Relaxed structures from a DFT study of Ar on Mo's site in Mo (Im-3m)

They can include metastable forms and reference structures, such as a clean host or a free molecule. Learned potentials proposed many of the starting structures, and made any amorphous part.

A periodic cell (ArMo215), relaxed in r2SCAN:
216
Lattice="-9.4532 9.4532 9.4532 9.4532 -9.4532 9.4532 9.4532 9.4532 -9.4532" pbc="T T T"
Mo 7.85 7.85 -7.85
Mo 6.311 6.311 -6.311
Mo 9.453 6.299 -6.299
Mo 6.299 9.453 -6.299
Mo 4.727 4.727 -4.727
Mo 7.881 4.728 -4.728
Mo 11.026 4.728 -4.728
Mo 4.728 7.881 -4.728
Mo 7.875 7.875 -4.711
Mo 4.728 11.026 -4.728
Mo 6.297 3.152 -3.152
Mo 12.61 3.152 -3.152
Mo 3.152 6.297 -3.152
Mo 6.301 6.301 -3.156
Mo 3.152 12.61 -3.152
Mo 3.142 3.142 -3.142
Mo 9.453 3.15 -3.15
Mo 9.453 6.299 -3.147
Mo 3.15 9.453 -3.15
Mo 6.299 9.453 -3.147
Mo 1.603 1.603 -1.603
Mo 4.742 1.578 -1.578
Mo 7.879 1.576 -1.576
Mo 11.027 1.576 -1.576
Mo 14.165 1.578 -1.578
Mo 1.578 4.742 -1.578
Mo 4.726 4.726 -1.572
Mo 7.877 4.727 -1.576
Mo 11.03 4.727 -1.576
Mo 1.576 7.879 -1.576
Mo 4.727 7.877 -1.576
Mo 7.877 7.877 -1.574
Mo 1.576 11.027 -1.576
Mo 4.727 11.03 -1.576
Mo 1.578 14.165 -1.578
Ar 0 0 0
Mo 3.205 0 0
Mo 6.308 0 0
Mo 9.453 0 0
Mo 12.598 0 0
Mo 15.701 0 0
Mo 0 3.205 0
Mo 3.154 3.154 0
Mo 6.306 3.154 0
Mo 9.453 3.152 0
Mo 12.601 3.154 0
Mo 0 6.308 0
Mo 3.154 6.306 0
Mo 6.303 6.303 0
Mo 9.453 6.301 0
Mo 0 9.453 0
Mo 3.152 9.453 0
Mo 6.301 9.453 0
Mo 0 12.598 0
Mo 3.154 12.601 0
Mo 0 15.701 0
Mo 1.603 -1.603 1.603
Mo 4.742 -1.578 1.578
Mo 7.879 -1.576 1.576
Mo 11.027 -1.576 1.576
Mo 14.165 -1.578 1.578
Mo -1.603 1.603 1.603
Mo 1.603 1.603 1.603
Mo 4.742 1.578 1.578
Mo 7.879 1.576 1.576
Mo 11.027 1.576 1.576
Mo 14.165 1.578 1.578
Mo -1.578 4.742 1.578
Mo 1.578 4.742 1.578
Mo 4.726 4.726 1.572
Mo 7.877 4.727 1.576
Mo 11.03 4.727 1.576
Mo -1.576 7.879 1.576
Mo 1.576 7.879 1.576
Mo 4.727 7.877 1.576
Mo 7.877 7.877 1.574
Mo -1.576 11.027 1.576
Mo 1.576 11.027 1.576
Mo 4.727 11.03 1.576
Mo -1.578 14.165 1.578
Mo 1.578 14.165 1.578
Mo 3.142 -3.142 3.142
Mo 9.453 -3.15 3.15
Mo -3.142 3.142 3.142
Mo 3.142 3.142 3.142
Mo 9.453 3.15 3.15
Mo 9.453 6.299 3.147
Mo -3.15 9.453 3.15
Mo 3.15 9.453 3.15
Mo 6.299 9.453 3.147
Mo 6.297 -3.152 3.152
Mo 12.61 -3.152 3.152
Mo 0 0 3.205
Mo 3.154 0 3.154
Mo 6.306 0 3.154
Mo 9.453 0 3.152
Mo 12.601 0 3.154
Mo 0 3.154 3.154
Mo 6.297 3.152 3.152
Mo 12.61 3.152 3.152
Mo -3.152 6.297 3.152
Mo 0 6.306 3.154
Mo 3.152 6.297 3.152
Mo 6.301 6.301 3.156
Mo 0 9.453 3.152
Mo -3.152 12.61 3.152
Mo 0 12.601 3.154
Mo 3.152 12.61 3.152
Mo 4.727 -4.727 4.727
Mo 7.881 -4.728 4.728
Mo 11.026 -4.728 4.728
Mo 1.578 -1.578 4.742
Mo 4.726 -1.572 4.726
Mo 7.877 -1.576 4.727
Mo 11.03 -1.576 4.727
Mo -1.578 1.578 4.742
Mo 1.578 1.578 4.742
Mo 4.726 1.572 4.726
Mo 7.877 1.576 4.727
Mo 11.03 1.576 4.727
Mo -4.727 4.727 4.727
Mo -1.572 4.726 4.726
Mo 1.572 4.726 4.726
Mo 4.727 4.727 4.727
Mo 7.881 4.728 4.728
Mo 11.026 4.728 4.728
Mo -4.728 7.881 4.728
Mo -1.576 7.877 4.727
Mo 1.576 7.877 4.727
Mo 4.728 7.881 4.728
Mo 7.875 7.875 4.711
Mo -4.728 11.026 4.728
Mo -1.576 11.03 4.727
Mo 1.576 11.03 4.727
Mo 4.728 11.026 4.728
Mo 6.311 -6.311 6.311
Mo 9.453 -6.299 6.299
Mo 3.152 -3.152 6.297
Mo 6.301 -3.156 6.301
Mo 9.453 -3.147 6.299
Mo 0 0 6.308
Mo 3.154 0 6.306
Mo 6.303 0 6.303
Mo 9.453 0 6.301
Mo 9.453 3.147 6.299
Mo -3.152 3.152 6.297
Mo 0 3.154 6.306
Mo 3.152 3.152 6.297
Mo 6.301 3.156 6.301
Mo -6.311 6.311 6.311
Mo -3.156 6.301 6.301
Mo 0 6.303 6.303
Mo 3.156 6.301 6.301
Mo 6.311 6.311 6.311
Mo 9.453 6.299 6.299
Mo -6.299 9.453 6.299
Mo -3.147 9.453 6.299
Mo 0 9.453 6.301
Mo 3.147 9.453 6.299
Mo 6.299 9.453 6.299
Mo 7.85 -7.85 7.85
Mo 4.728 -4.728 7.881
Mo 7.875 -4.711 7.875
Mo 1.576 -1.576 7.879
Mo 4.727 -1.576 7.877
Mo 7.877 -1.574 7.877
Mo -1.576 1.576 7.879
Mo 1.576 1.576 7.879
Mo 4.727 1.576 7.877
Mo 7.877 1.574 7.877
Mo -4.728 4.728 7.881
Mo -1.576 4.727 7.877
Mo 1.576 4.727 7.877
Mo 4.728 4.728 7.881
Mo 7.875 4.711 7.875
Mo -7.85 7.85 7.85
Mo -4.711 7.875 7.875
Mo -1.574 7.877 7.877
Mo 1.574 7.877 7.877
Mo 4.711 7.875 7.875
Mo 7.85 7.85 7.85
Mo 6.299 -6.299 9.453
Mo 3.15 -3.15 9.453
Mo 6.299 -3.147 9.453
Mo 0 0 9.453
Mo 3.152 0 9.453
Mo 6.301 0 9.453
Mo -3.15 3.15 9.453
Mo 3.15 3.15 9.453
Mo 6.299 3.147 9.453
Mo 0 3.152 9.453
Mo -6.299 6.299 9.453
Mo -3.147 6.299 9.453
Mo 0 6.301 9.453
Mo 3.147 6.299 9.453
Mo 6.299 6.299 9.453
Mo 4.728 -4.728 11.026
Mo 1.576 -1.576 11.027
Mo 4.727 -1.576 11.03
Mo -1.576 1.576 11.027
Mo 1.576 1.576 11.027
Mo 4.727 1.576 11.03
Mo -4.728 4.728 11.026
Mo -1.576 4.727 11.03
Mo 1.576 4.727 11.03
Mo 4.728 4.728 11.026
Mo 3.152 -3.152 12.61
Mo 0 0 12.598
Mo 3.154 0 12.601
Mo -3.152 3.152 12.61
Mo 0 3.154 12.601
Mo 3.152 3.152 12.61
Mo 1.578 -1.578 14.165
Mo -1.578 1.578 14.165
Mo 1.578 1.578 14.165
Mo 0 0 15.701
